Relaxed structures from a DFT study of an O vacancy near the interface of HfO2/SiO2 on Si(110)

They can include metastable forms and reference structures, such as a clean host or a free molecule. Learned potentials proposed many of the starting structures, and made any amorphous part.

A reaction's end (H6Hf34O129Si122), relaxed in r2SCAN:
291
Lattice="10.8885 0 0 0 11.549 0 -0.6497 0.8591 35.8661" pbc="T T T"
Si 2.401 5.84 0.164
Si 2.547 9.852 0.243
Si 6.76 3.945 0.338
Si 8.022 5.981 0.266
Si 1.181 7.897 0.315
Si 6.71 7.955 0.256
Si 7.904 10.018 0.327
Si 6.496 0.359 0.51
Si 8.101 2.031 0.508
Si 2.586 2.119 0.455
Si 1.107 3.926 0.524
Si 1.229 0.211 0.551
Si 3.925 5.943 2.08
Si 5.306 7.888 2.183
Si 3.887 9.781 2.22
Si 5.355 4.049 2.266
Si 9.338 5.958 2.265
Si 10.726 7.895 2.281
Si 9.328 9.831 2.262
Si 10.765 0.149 2.445
Si 5.183 0.186 2.393
Si 9.435 2.078 2.41
Si 3.931 2.16 2.365
Si 10.697 4.034 2.436
Si 2.592 5.963 4.119
Si 6.641 0.162 4.24
Si 6.66 4.049 4.223
Si 8.01 5.972 4.205
Si 1.19 7.868 4.211
Si 6.617 7.869 4.165
Si 2.57 9.771 4.199
Si 7.995 9.783 4.209
Si 1.246 0.162 4.301
Si 2.545 2.133 4.261
Si 7.987 2.096 4.255
Si 1.207 4.064 4.301
Si 5.288 4.037 6.136
Si 3.914 5.953 6.107
Si 9.361 5.963 6.138
Si 5.282 7.864 6.107
Si 3.936 9.787 6.132
Si 9.359 9.782 6.147
Si 5.284 0.172 6.153
Si 10.723 0.165 6.161
Si 3.936 2.109 6.154
Si 9.368 2.103 6.179
Si 10.725 4.042 6.218
Si 10.745 7.868 6.157
Si 7.992 5.957 8.046
Si 6.607 7.858 8.047
Si 1.225 11.712 8.035
Si 2.575 2.101 8.074
Si 8.002 2.102 8.109
Si 1.212 4.022 8.143
Si 6.64 4.025 8.064
Si 2.583 5.935 8.091
Si 1.233 7.874 8.074
Si 2.589 9.794 8.076
Si 7.979 9.775 8.075
Si 6.635 11.722 8.077
Si 9.42 5.968 9.909
Si 10.695 11.694 9.877
Si 3.898 2.109 10.023
Si 9.404 2.092 10.022
Si 5.314 4.002 10.012
Si 5.248 7.848 9.981
Si -0.123 7.881 9.99
Si 3.916 9.794 10.048
Si 9.352 9.776 9.994
Si 5.273 11.724 9.997
Si -0.16 4.041 10.074
Si 3.911 5.896 10.075
Si 2.369 2.137 11.847
Si 6.86 4.007 11.814
Si 8.1 5.976 11.805
Si 6.69 7.836 11.824
Si 1.131 11.696 11.753
Si 1.263 7.815 11.905
Si 6.669 11.747 11.882
Si 8.111 2.039 11.993
Si 2.523 9.802 11.987
Si 8.022 9.791 11.958
Si 1.027 4.036 12.135
Si 2.567 5.881 12.066
Si 5.382 4.081 13.541
Si 5.137 0.387 13.629
Si 3.843 2.319 13.585
Si 5.371 7.897 13.74
Si -0.121 11.695 13.701
Si 9.285 5.979 13.815
Si -0.067 7.765 13.806
Si 9.499 9.672 13.841
Si 4.1 9.849 13.766
Si 3.998 5.902 13.985
Si 9.235 1.883 14.118
Si 10.449 3.977 14.159
O 1.252 11.838 14.667
H 5.83 0.666 14.889
H 8.285 6.189 14.901
O 6.363 8.298 14.993
O 3.272 2.829 15.095
O 5.695 3.909 15.216
O 0.837 7.796 15.22
O 8.766 9.322 15.288
O 8.244 1.459 15.395
O 3.847 9.677 15.398
Si 4.126 4.103 15.745
O 0.272 4.246 15.66
Si 7.289 9.216 15.942
O 6.849 10.773 16.113
Si 1.252 11.538 16.242
O 0.419 10.159 16.404
Si 7.615 0.573 16.621
Si 0.909 8.63 16.596
H 5.106 6.996 16.861
Si 3.438 9.91 16.921
O 2.693 11.354 16.941
O 0.497 1.167 16.986
Si -0.132 4.519 17.193
O 2.4 8.688 17.233
O 3.975 4.084 17.347
O 9.405 5.412 17.348
H 4.495 6.905 17.276
O 7.232 8.496 17.371
O 6.534 1.415 17.515
O 8.789 11.647 17.64
O -0.07 8.028 17.703
O 10.404 3.182 18.026
O 1.055 5.273 18.003
O 4.534 9.935 18.114
Si 0.474 1.946 18.378
O 7.055 5.893 18.645
Si 8.646 5.772 18.709
O 1.937 2.344 18.968
Si 6.517 1.817 19.093
O 8.977 7.342 19.191
Hf 6.85 7.95 19.192
O 7.314 3.18 19.328
Hf 3.658 3.749 19.288
Si 10.475 8.014 19.26
Hf 9.117 11.145 19.5
O -0.102 1.03 19.625
Si 1.247 5.553 19.612
O 4.998 2.091 19.702
O 4.774 7.939 19.697
Si 4.228 9.514 19.673
O 2.836 5.597 19.831
O 7.707 9.639 19.899
O 7.254 0.631 19.971
O 0.583 6.992 20.011
O 10.379 9.46 19.983
O 9.005 4.993 20.085
O 2.727 9.829 20.125
O 0.58 4.367 20.48
O 5.023 4.804 20.462
Hf 6.997 4.569 20.711
O 5.223 10.167 20.763
O 6.703 6.734 21.014
Hf 1.605 1.514 21.051
O 2.997 3.001 21.091
Hf 4.484 6.656 21.417
O 9.034 11.317 21.535
Hf 6.911 10.797 21.624
O 3.166 0.523 21.768
Hf 10.094 4.672 21.923
Hf 4.575 2.144 21.956
O 6.381 3.086 22.045
O 3.084 7.987 22.016
O 0.719 11.236 21.988
O 9.542 7.469 22.092
Hf 2.477 10.03 22.133
Hf 9.988 9.456 22.237
O 8.073 5.042 22.523
O 7.796 9.236 22.615
O 5.645 12.051 22.618
O 9.436 2.89 22.68
O 1.011 2.204 22.81
O 3.394 5.591 22.788
Hf 7.733 7.142 22.813
O 0.943 8.808 22.942
O 0.516 5.57 22.987
O 5.601 7.423 23.098
Hf 10.136 0.905 23.219
Hf 1.777 7.003 23.446
O 3.751 2.912 23.704
Hf 7.567 2.931 23.739
O 3.772 10.049 23.748
O 8.216 0.988 23.866
O 9.802 10.522 23.896
O 5.976 4.701 24.437
Hf 4.01 4.856 24.527
Hf 4.868 8.52 24.611
O 6.272 10.157 24.609
Hf 4.956 11.712 24.563
Hf 1.898 2.321 24.73
O 8.335 6.733 24.748
O 6.045 1.901 24.794
O 3.327 7.14 24.826
O 0.179 1.183 24.999
O 3.116 0.796 25.244
O 2.076 4.299 25.261
O 0.682 6.832 25.355
Hf 8.265 10.564 25.387
O 7.956 3.538 25.637
Hf 7.146 5.464 26.009
O 5.862 7.105 25.987
O 9.686 9.227 25.985
Hf 9.791 7.352 26.117
O 8.867 12.053 26.466
O 3.89 5.432 26.641
O 4.502 9.254 26.59
O 5.249 11.825 26.625
Hf 6.447 2.359 26.737
Hf 1.744 5.697 26.797
O 1.591 2.071 26.877
Hf -0.116 12.089 27.037
O 7.358 9.864 27.056
O 4.398 2.584 27.178
O 8.569 6.158 27.331
Hf 3.245 0.816 27.402
O 6.231 4.289 27.402
O 1.731 10.857 27.365
Hf 4.458 7.357 27.451
O 0.135 4.688 27.558
O 2.444 7.565 27.599
Hf 5.718 10.227 27.912
O -0.129 7.433 27.981
Hf 1.116 9.058 28.257
Hf 4.391 4.196 28.413
O 6.806 1.641 28.514
O -0.44 1.772 28.477
O 2.452 4.576 28.468
O -0.514 10.467 28.453
Hf 1.031 3.06 28.692
O 5.353 8.519 28.93
Hf 9.764 5.686 28.974
O 4.9 6.074 29.019
O 4.284 11.454 29.009
O 2.626 1.852 29.257
O 8.249 4.632 29.725
O 8.027 11.296 29.655
Si 9.497 10.643 29.816
Si 7.302 1.164 29.964
O 0.187 4.35 30.125
O 1.729 8.983 30.069
O 4.684 3.306 30.301
O 9.205 9.169 30.31
Hf 4.097 1.154 30.587
O 8.336 2.198 30.622
O 9.746 6.745 30.649
Hf 5.354 7.227 30.628
O 6.022 0.921 30.914
O -0.478 11.478 30.851
O 7.222 7.54 31.033
Si 8.168 3.749 31.069
Si 8.783 7.906 31.199
O 3.986 8.409 31.363
Si 2.391 8.489 31.481
O 0.421 2.309 31.618
Si 0.05 3.895 31.694
Si 5.187 4.051 31.706
O 4.823 5.599 31.702
O 6.785 3.905 31.881
O 1.801 7.033 31.88
Si -0.229 0.891 32.108
O 9.389 4.084 32.107
O 3.282 11.77 32.109
O 1.109 4.651 32.651
O 8.996 8.348 32.743
O 1.984 9.5 32.664
O 4.418 3.093 32.796
O 9.275 1.105 32.913
Si 2.271 11.02 33.128
O 0.85 11.778 33.096
Si 1.293 6.193 33.156
O -0.176 6.627 33.641
Si 9.583 7.68 34.07
Si 4.352 3.044 34.428
Si 8.961 1.14 34.49
O 2.277 6.405 34.45
O 2.747 10.94 34.689
O 8.138 2.48 34.907
O 2.807 3.05 34.908
O 5.113 4.394 34.934
O 8.425 6.878 34.865
H 5.149 8.784 34.937
O 8.183 11.316 34.887
O 5.035 1.675 34.985
O -0.631 8.829 34.993
O -0.509 1.25 35.219
H -0.492 4.612 35.253

A reaction's end (H6Hf34O129Si122), relaxed in r2SCAN:
291
Lattice="10.8885 0 0 0 11.549 0 -0.6497 0.8591 35.8661" pbc="T T T"
Si 2.387 5.869 0.147
Si 8 6.021 0.235
Si 6.691 7.997 0.227
Si 2.525 9.885 0.235
Si 6.741 3.98 0.312
Si 1.167 7.927 0.297
Si 7.888 10.054 0.322
Si 2.567 2.157 0.446
Si 1.213 0.249 0.538
Si 6.482 0.391 0.51
Si 8.082 2.069 0.492
Si 1.086 3.961 0.511
Si 3.91 5.99 2.046
Si 5.339 4.098 2.245
Si 9.311 6.007 2.239
Si 5.285 7.938 2.151
Si 3.867 9.83 2.206
Si 9.312 9.879 2.246
Si 10.702 7.941 2.255
Si 5.16 0.236 2.382
Si 10.744 0.2 2.426
Si 9.413 2.127 2.394
Si 3.915 2.212 2.351
Si 10.67 4.084 2.416
Si 2.569 6.021 4.068
Si 6.596 7.931 4.129
Si 6.617 0.221 4.221
Si 2.523 2.197 4.242
Si 7.963 2.154 4.237
Si 6.641 4.107 4.205
Si 7.986 6.032 4.182
Si 1.166 7.926 4.181
Si 2.543 9.83 4.177
Si 7.972 9.845 4.183
Si 1.226 0.225 4.28
Si 1.184 4.125 4.275
Si 3.894 6.022 6.037
Si 5.253 0.243 6.125
Si 10.702 0.241 6.137
Si 3.913 2.183 6.135
Si 5.267 4.107 6.118
Si 9.335 6.03 6.116
Si 5.256 7.938 6.061
Si 10.714 7.938 6.121
Si 3.905 9.858 6.11
Si 9.338 9.859 6.113
Si 9.344 2.174 6.158
Si 10.7 4.11 6.19
Si 1.199 0.261 8.015
Si 6.606 0.26 8.041
Si 2.552 6.016 7.989
Si 7.966 6.031 8.026
Si 1.198 7.95 8.033
Si 6.593 7.943 7.988
Si 7.952 9.868 8.029
Si 2.558 2.186 8.057
Si 7.977 2.184 8.09
Si 1.187 4.1 8.109
Si 6.613 4.1 8.058
Si 2.549 9.877 8.051
Si 10.666 0.268 9.855
Si 3.898 5.989 9.924
Si 9.377 6.038 9.904
Si 5.235 7.946 9.908
Si -0.178 7.975 9.937
Si 9.35 9.893 9.921
Si 5.247 0.261 9.958
Si 3.865 2.192 10.02
Si 9.347 2.207 10.028
Si -0.181 4.128 10.046
Si 5.278 4.084 10.008
Si 3.891 9.883 10.008
Si 6.758 7.974 11.687
Si 1.09 11.784 11.74
Si 2.512 6.018 11.827
Si 8.046 6.032 11.803
Si 1.216 7.94 11.829
Si 6.674 11.822 11.815
Si 2.338 2.214 11.858
Si 6.697 4.122 11.922
Si 8.069 9.904 11.889
Si 8.028 2.167 12.007
Si 2.508 9.908 11.952
Si 1.016 4.131 12.102
Si 5.443 8.146 13.541
Si 5.185 0.5 13.572
Si 3.8 2.343 13.619
Si 3.995 6.302 13.606
Si 5.144 4.267 13.666
Si 4.102 10.006 13.723
Si -0.153 11.749 13.7
Si 9.264 6.036 13.797
Si -0.083 7.812 13.752
Si 9.488 9.72 13.82
Si 9.186 1.927 14.116
Si 10.419 4.022 14.139
O 1.213 11.887 14.671
H 5.9 0.778 14.822
H 3.157 6.452 14.821
H 8.291 6.271 14.902
O 6.358 8.356 14.894
O 3.321 2.492 15.222
O 0.813 7.822 15.164
O 5.444 4.07 15.308
O 8.753 9.347 15.259
O 3.88 9.713 15.343
O 8.234 1.497 15.427
O 0.243 4.218 15.647
Si 7.267 9.228 15.902
Si 4.034 3.706 16.094
H 3.106 4.839 16.064
O 6.838 10.788 16.092
Si 1.259 11.547 16.24
O 0.425 10.167 16.384
Si 0.91 8.632 16.55
Si 7.613 0.57 16.638
Si 3.452 9.898 16.872
O 2.707 11.338 16.915
O 0.531 1.157 17.036
O 2.416 8.667 17.15
Si -0.133 4.479 17.188
O 9.396 5.356 17.346
O 7.176 8.467 17.313
O 6.529 1.368 17.564
O 4.297 3.371 17.63
O 8.8 11.621 17.632
O -0.059 8.019 17.661
O 1.064 5.245 17.969
O 10.43 3.157 18.057
O 4.527 9.888 18.086
Si 0.483 1.915 18.437
O 7.056 5.86 18.636
Si 8.646 5.725 18.709
Si 6.511 1.764 19.145
O 1.933 2.291 19.073
O 8.998 7.301 19.157
Hf 6.864 7.911 19.153
Si 10.495 7.983 19.221
O 7.29 3.142 19.357
Hf 3.666 3.645 19.458
Hf 9.141 11.111 19.491
Si 1.28 5.533 19.572
Si 4.236 9.456 19.646
O -0.108 0.985 19.661
O 4.791 7.879 19.665
O 2.871 5.54 19.778
O 5.039 1.963 19.884
O 7.73 9.591 19.858
O 7.304 0.584 19.985
O 0.628 6.979 19.96
O 10.396 9.418 19.964
O 9.008 4.954 20.089
O 2.744 9.776 20.132
O 0.609 4.375 20.471
O 5.037 4.749 20.567
O 5.245 10.106 20.727
Hf 7.016 4.518 20.751
O 6.73 6.696 21.011
Hf 1.64 1.398 21.106
O 3.023 2.894 21.215
Hf 4.532 6.623 21.438
O 9.06 11.253 21.539
Hf 6.936 10.72 21.59
O 3.205 11.974 21.84
Hf 10.127 4.634 21.921
Hf 4.639 2.041 22.041
O 3.113 7.934 22.021
O 0.746 11.153 21.997
O 6.426 3.023 22.088
O 9.582 7.407 22.083
Hf 10.023 9.399 22.226
Hf 2.521 9.953 22.155
O 8.108 4.996 22.545
O 7.818 9.17 22.577
O 9.478 2.841 22.678
O 5.701 11.942 22.654
O 1.036 2.117 22.844
O 3.421 5.551 22.805
Hf 7.768 7.099 22.806
O 0.543 5.511 23.006
O 0.971 8.747 22.956
O 5.634 7.375 23.109
Hf 10.159 0.841 23.241
Hf 1.805 6.946 23.463
O 3.77 2.867 23.766
Hf 7.622 2.884 23.76
O 3.821 9.98 23.775
O 8.271 0.956 23.921
O 9.801 10.445 23.895
O 5.996 4.673 24.451
Hf 4.028 4.804 24.546
Hf 4.913 8.456 24.64
Hf 5.01 11.626 24.608
O 6.331 10.08 24.651
O 6.065 1.851 24.784
Hf 1.933 2.261 24.763
O 8.353 6.74 24.759
O 3.353 7.103 24.842
O 0.21 1.101 25.022
O 3.164 0.73 25.276
O 2.086 4.251 25.286
O 0.7 6.785 25.366
Hf 8.314 10.506 25.431
O 7.978 3.501 25.657
Hf 7.171 5.433 26.013
O 5.881 7.062 26.018
O 9.787 9.219 26.038
Hf 9.821 7.331 26.127
O 8.884 12.004 26.51
O 4.54 9.226 26.618
Hf 6.456 2.33 26.734
O 3.898 5.399 26.659
O 5.328 11.792 26.659
Hf 1.757 5.654 26.816
O 1.615 2.017 26.895
O 7.408 9.764 27.082
Hf -0.087 12.039 27.06
O 4.407 2.547 27.169
O 8.6 6.123 27.33
Hf 3.279 0.768 27.422
O 6.235 4.27 27.392
O 1.755 10.817 27.389
Hf 4.472 7.322 27.477
O 0.152 4.633 27.571
O 2.462 7.533 27.614
Hf 5.775 10.175 27.941
O -0.098 7.376 27.989
Hf 1.128 9.023 28.263
Hf 4.408 4.157 28.414
O -0.414 1.725 28.5
O 6.8 1.703 28.545
O 2.468 4.533 28.485
O -0.498 10.426 28.478
Hf 1.048 3.02 28.709
Hf 9.783 5.652 28.978
O 4.904 6.035 29.04
O 5.38 8.477 28.958
O 4.325 11.416 29.024
O 2.65 1.807 29.265
O 8.008 11.301 29.591
O 8.257 4.615 29.733
Si 9.46 10.61 29.801
Si 7.304 1.168 29.967
O 0.199 4.322 30.134
O 1.732 8.965 30.078
O 4.692 3.273 30.304
O 9.083 9.141 30.256
Hf 4.115 1.121 30.597
O 8.354 2.181 30.634
O 9.758 6.742 30.636
Hf 5.35 7.186 30.653
O 6.043 0.9 30.934
O -0.54 11.426 30.871
Si 8.172 3.732 31.076
O 7.217 7.454 31.09
Si 8.768 7.878 31.188
O 3.987 8.382 31.376
Si 2.391 8.466 31.488
O 0.412 2.277 31.611
Si 0.051 3.867 31.701
Si 5.185 4.022 31.707
O 4.802 5.564 31.72
O 6.784 3.886 31.882
O 1.792 7.009 31.87
Si -0.255 0.864 32.103
O 9.391 4.069 32.115
O 3.269 11.745 32.105
O 1.099 4.631 32.664
O 9.026 8.372 32.709
O 1.986 9.472 32.678
O 4.41 3.067 32.793
O 9.258 1.112 32.91
Si 2.256 11.002 33.123
O 0.825 11.743 33.083
Si 1.279 6.181 33.151
O -0.188 6.626 33.635
Si 9.583 7.7 34.047
Si 4.332 3.054 34.423
O 2.266 6.413 34.441
Si 8.948 1.172 34.484
O 2.732 10.953 34.684
O 8.406 6.919 34.836
O 8.12 2.511 34.894
O 2.788 3.076 34.899
O 5.094 4.411 34.914
H 5.138 8.84 34.902
O 8.176 11.348 34.89
O 5.012 1.69 34.988
O -0.632 8.851 34.966
O -0.515 1.298 35.198
H -0.511 4.644 35.24

A reaction's end (H4Hf34O129Si122), relaxed in r2SCAN:
289
Lattice="10.8885 0 0 0 11.549 0 -0.6497 0.8591 35.8661" pbc="T T T"
Si 2.401 5.844 0.166
Si 2.547 9.857 0.244
Si 6.76 3.95 0.34
Si 8.022 5.986 0.269
Si 1.181 7.901 0.316
Si 6.71 7.96 0.259
Si 7.904 10.023 0.33
Si 6.496 0.364 0.513
Si 8.101 2.036 0.51
Si 2.586 2.124 0.458
Si 1.107 3.931 0.527
Si 1.229 0.216 0.553
Si 3.925 5.949 2.083
Si 5.306 7.893 2.186
Si 3.887 9.787 2.222
Si 5.355 4.054 2.269
Si 9.337 5.963 2.267
Si 10.726 7.9 2.283
Si 9.328 9.836 2.265
Si 5.183 0.191 2.396
Si 10.765 0.155 2.447
Si 9.435 2.083 2.413
Si 3.931 2.165 2.368
Si 10.697 4.039 2.439
Si 2.593 5.968 4.123
Si 6.641 0.167 4.243
Si 6.66 4.054 4.226
Si 8.01 5.978 4.208
Si 1.19 7.874 4.213
Si 6.617 7.874 4.168
Si 2.57 9.776 4.201
Si 7.995 9.788 4.213
Si 1.246 0.167 4.303
Si 2.545 2.139 4.265
Si 7.987 2.101 4.258
Si 1.207 4.069 4.305
Si 5.288 4.043 6.138
Si 3.914 5.958 6.112
Si 9.361 5.968 6.141
Si 5.282 7.87 6.11
Si 3.936 9.793 6.134
Si 5.284 0.177 6.156
Si 10.723 0.171 6.164
Si 3.936 2.114 6.158
Si 9.368 2.109 6.182
Si 10.725 4.047 6.222
Si 10.745 7.873 6.159
Si 9.359 9.788 6.152
Si 7.992 5.963 8.049
Si 6.607 7.864 8.05
Si 1.225 11.718 8.039
Si 2.576 2.107 8.079
Si 8.002 2.108 8.112
Si 1.212 4.027 8.146
Si 6.64 4.031 8.067
Si 2.584 5.941 8.097
Si 1.234 7.88 8.077
Si 2.589 9.801 8.078
Si 7.979 9.781 8.081
Si 6.635 11.728 8.081
Si 9.421 5.974 9.912
Si 10.695 11.701 9.881
Si 3.897 2.115 10.029
Si 9.404 2.099 10.024
Si 5.313 4.008 10.015
Si -0.122 7.888 9.993
Si 5.248 7.854 9.983
Si 3.915 9.8 10.05
Si 9.352 9.783 10.001
Si 5.273 11.73 10
Si -0.159 4.048 10.078
Si 3.911 5.902 10.082
Si 6.862 4.015 11.815
Si 8.102 5.984 11.806
Si 6.691 7.843 11.824
Si 1.129 11.703 11.759
Si 2.37 2.144 11.857
Si 1.262 7.822 11.909
Si 6.67 11.755 11.885
Si 8.112 2.045 11.996
Si 2.522 9.809 11.988
Si 8.022 9.797 11.966
Si 1.027 4.043 12.139
Si 2.567 5.889 12.076
Si 5.386 4.096 13.543
Si 5.138 0.399 13.63
Si 3.847 2.334 13.593
Si 5.371 7.907 13.738
Si -0.124 11.693 13.708
Si 9.284 5.983 13.818
Si -0.068 7.769 13.81
Si 4.101 9.861 13.762
Si 9.493 9.672 13.855
Si 4.003 5.917 13.995
Si 9.237 1.886 14.121
Si 10.449 3.981 14.162
O 1.251 11.828 14.672
H 5.833 0.67 14.891
H 8.281 6.195 14.901
O 6.361 8.306 14.988
O 3.283 2.85 15.104
O 5.707 3.922 15.216
O 0.842 7.799 15.22
O 8.764 9.318 15.303
O 8.245 1.463 15.397
O 3.856 9.694 15.395
O 0.273 4.249 15.663
Si 4.143 4.122 15.753
Si 7.281 9.216 15.947
O 6.85 10.776 16.115
Si 1.251 11.535 16.249
O 0.421 10.155 16.42
Si 7.617 0.576 16.623
Si 0.921 8.626 16.599
Si 3.445 9.917 16.918
O 2.693 11.357 16.947
O 0.498 1.171 16.984
Si -0.134 4.519 17.195
O 2.417 8.685 17.223
O 9.403 5.412 17.347
O 3.996 4.108 17.353
O 7.199 8.492 17.373
O 6.537 1.418 17.515
O 8.791 11.649 17.641
O -0.048 8.016 17.709
O 10.4 3.181 18.025
O 1.053 5.268 18.009
O 4.54 9.941 18.111
Si 0.476 1.948 18.376
O 7.051 5.898 18.645
Si 8.642 5.776 18.705
O 1.94 2.35 18.963
Si 6.519 1.817 19.094
O 8.979 7.346 19.181
Hf 6.853 7.955 19.202
O 7.318 3.18 19.33
Hf 3.66 3.753 19.287
Si 10.481 8.009 19.263
Hf 9.124 11.146 19.5
O -0.095 1.031 19.623
Si 1.243 5.545 19.619
O 5 2.092 19.701
O 4.768 7.919 19.665
Si 4.231 9.499 19.663
O 2.83 5.591 19.843
O 7.721 9.642 19.897
O 7.255 0.63 19.971
O 0.575 6.98 20.022
O 10.386 9.457 19.982
O 9.003 5.001 20.084
O 2.732 9.822 20.12
O 0.575 4.355 20.483
O 5.024 4.803 20.462
Hf 6.998 4.57 20.711
O 5.235 10.132 20.759
Hf 1.607 1.516 21.05
O 6.699 6.736 21.016
O 2.999 3 21.091
Hf 4.481 6.654 21.411
O 9.037 11.317 21.534
Hf 6.913 10.793 21.62
O 3.168 12.069 21.758
Hf 10.091 4.678 21.924
Hf 4.577 2.142 21.954
O 6.382 3.085 22.044
O 3.083 7.985 22.009
O 0.722 11.235 21.985
O 9.54 7.466 22.093
Hf 2.479 10.029 22.127
Hf 9.99 9.454 22.237
O 8.07 5.043 22.523
O 7.797 9.236 22.614
O 5.643 12.044 22.612
O 9.44 2.895 22.682
O 1.015 2.199 22.812
O 3.397 5.59 22.787
Hf 7.73 7.142 22.816
O 0.944 8.807 22.939
O 0.519 5.569 22.986
O 5.599 7.423 23.098
Hf 10.138 0.904 23.218
Hf 1.778 7.003 23.445
O 3.753 2.91 23.703
Hf 7.569 2.931 23.739
O 3.772 10.047 23.744
O 8.218 0.989 23.863
O 9.803 10.522 23.895
O 5.976 4.7 24.437
Hf 4.011 4.854 24.526
Hf 4.868 8.519 24.61
O 6.272 10.156 24.608
Hf 4.956 11.71 24.561
Hf 1.899 2.32 24.73
O 8.335 6.733 24.749
O 6.046 1.898 24.791
O 3.327 7.14 24.825
O 0.179 1.182 25
O 3.116 0.793 25.244
O 2.077 4.298 25.26
O 0.682 6.83 25.355
Hf 8.265 10.562 25.386
O 7.956 3.536 25.638
Hf 7.146 5.462 26.011
O 5.862 7.104 25.987
O 9.687 9.226 25.984
Hf 9.791 7.351 26.118
O 8.867 12.052 26.465
O 3.89 5.431 26.64
O 4.502 9.254 26.589
O 5.249 11.825 26.624
Hf 6.445 2.357 26.735
Hf 1.745 5.697 26.796
O 1.592 2.07 26.876
Hf -0.115 12.089 27.037
O 7.358 9.863 27.054
O 4.398 2.584 27.176
O 8.57 6.157 27.332
Hf 3.245 0.815 27.401
O 6.231 4.287 27.402
O 1.731 10.857 27.365
Hf 4.458 7.356 27.451
O 0.136 4.689 27.558
O 2.444 7.565 27.599
Hf 5.719 10.227 27.911
O -0.13 7.434 27.982
Hf 1.116 9.058 28.258
Hf 4.391 4.195 28.413
O 6.806 1.64 28.512
O -0.44 1.773 28.476
O 2.452 4.575 28.467
O -0.514 10.467 28.454
Hf 1.031 3.061 28.691
O 5.353 8.519 28.93
Hf 9.765 5.687 28.975
O 4.9 6.074 29.018
O 4.284 11.454 29.008
O 2.626 1.852 29.256
O 8.249 4.633 29.725
O 8.025 11.295 29.654
Si 9.496 10.643 29.816
Si 7.301 1.164 29.963
O 0.188 4.35 30.125
O 1.729 8.983 30.07
O 4.683 3.306 30.302
O 9.207 9.169 30.31
Hf 4.096 1.154 30.587
O 8.336 2.198 30.62
O 9.746 6.745 30.65
Hf 5.355 7.227 30.627
O 6.021 0.922 30.913
O -0.481 11.481 30.851
O 7.223 7.542 31.034
Si 8.168 3.749 31.068
Si 8.784 7.906 31.199
O 3.987 8.409 31.362
Si 2.392 8.489 31.482
O 0.421 2.31 31.62
Si 0.05 3.896 31.695
Si 5.187 4.051 31.706
O 4.824 5.6 31.702
O 6.784 3.904 31.88
O 1.8 7.034 31.882
Si -0.23 0.893 32.109
O 9.388 4.083 32.107
O 3.28 11.772 32.109
O 1.107 4.653 32.653
O 8.996 8.349 32.743
O 1.987 9.5 32.666
O 4.418 3.097 32.799
O 9.274 1.108 32.915
Si 2.271 11.022 33.129
O 0.848 11.777 33.096
Si 1.292 6.195 33.158
O -0.177 6.629 33.643
Si 9.583 7.683 34.072
Si 4.352 3.048 34.431
Si 8.962 1.145 34.492
O 2.276 6.408 34.453
O 2.746 10.944 34.69
O 8.139 2.485 34.909
O 2.808 3.056 34.911
O 5.113 4.399 34.936
O 8.425 6.883 34.867
H 5.149 8.79 34.94
O 8.185 11.32 34.892
O 5.035 1.68 34.988
O -0.63 8.832 34.994
O -0.507 1.256 35.219
H -0.492 4.616 35.257
